Relaxed structures: P42/mnm GeO2(100) on R-3m CdCN2(01-12)

3 cells of GeO2(100) on 2 of CdCN2(01-12), with [01-1] along [01-1-1]; the film is strained by +3.1% and −4.8% in the plane and +1.2% along its normal. The learned potential PET-MAD placed the film on the substrate, for up to three pairs of terminations. DFT then relaxed up to 6 Å on each side of the interface, with the rest of the substrate held and the rest of the film rigid, and the same atoms of each slab alone.

The strained slab of P42/mnm GeO2(100) alone (24 Ge and 48 O atoms), relaxed in r2SCAN+rVV10:
72
Lattice="0 5.2726 0 -7.0657 0 0 0 0 30.72" pbc="T T F"
O -2.962 1.37 6.619
O -5.315 3.129 6.617
O -0.602 4.89 6.613
Ge -1.487 0.928 7.559
Ge -3.844 2.684 7.56
Ge -6.198 4.444 7.558
O -6.854 1.049 8.322
O -2.144 2.811 8.32
O -4.499 4.564 8.321
O -2.167 0.084 9.014
O -4.523 1.842 9.017
O -6.875 3.599 9.015
Ge -3.889 0.209 9.797
Ge -6.245 1.966 9.798
Ge -1.532 3.725 9.797
O -5.564 0.375 10.615
O -0.853 2.134 10.617
O -3.207 3.89 10.616
O -3.204 1.245 11.203
O -5.56 3.004 11.203
O -0.849 4.762 11.203
Ge -1.535 1.087 12.02
Ge -3.89 2.845 12.02
Ge -6.245 4.602 12.02
O -6.938 0.92 12.854
O -2.227 2.678 12.854
O -4.582 4.436 12.854
O -2.227 0.043 13.414
O -4.582 1.8 13.414
O -6.937 3.558 13.414
Ge -3.889 0.208 14.247
Ge -6.244 1.966 14.247
Ge -1.534 3.723 14.247
O -5.553 0.376 15.081
O -0.842 2.133 15.081
O -3.197 3.891 15.081
O -3.198 1.254 15.641
O -5.553 3.012 15.641
O -0.843 4.769 15.641
Ge -1.535 1.087 16.473
Ge -3.89 2.845 16.473
Ge -6.245 4.602 16.473
O -6.938 0.92 17.307
O -2.227 2.678 17.307
O -4.582 4.436 17.307
O -2.227 0.043 17.867
O -4.582 1.8 17.867
O -6.937 3.558 17.867
Ge -3.889 0.208 18.7
Ge -6.244 1.966 18.7
Ge -1.534 3.723 18.7
O -5.556 0.369 19.521
O -0.846 2.127 19.521
O -3.201 3.884 19.521
O -3.204 1.254 20.108
O -5.559 3.011 20.108
O -0.849 4.769 20.108
Ge -1.529 1.086 20.924
Ge -3.885 2.844 20.924
Ge -6.24 4.601 20.924
O -6.876 0.963 21.709
O -2.166 2.721 21.709
O -4.521 4.478 21.709
O -2.138 0.166 22.404
O -4.493 1.923 22.404
O -6.848 3.681 22.404
Ge -3.853 0.068 23.163
Ge -6.208 1.825 23.163
Ge -1.498 3.583 23.163
O -5.327 0.511 24.113
O -0.617 2.269 24.113
O -2.972 4.027 24.113
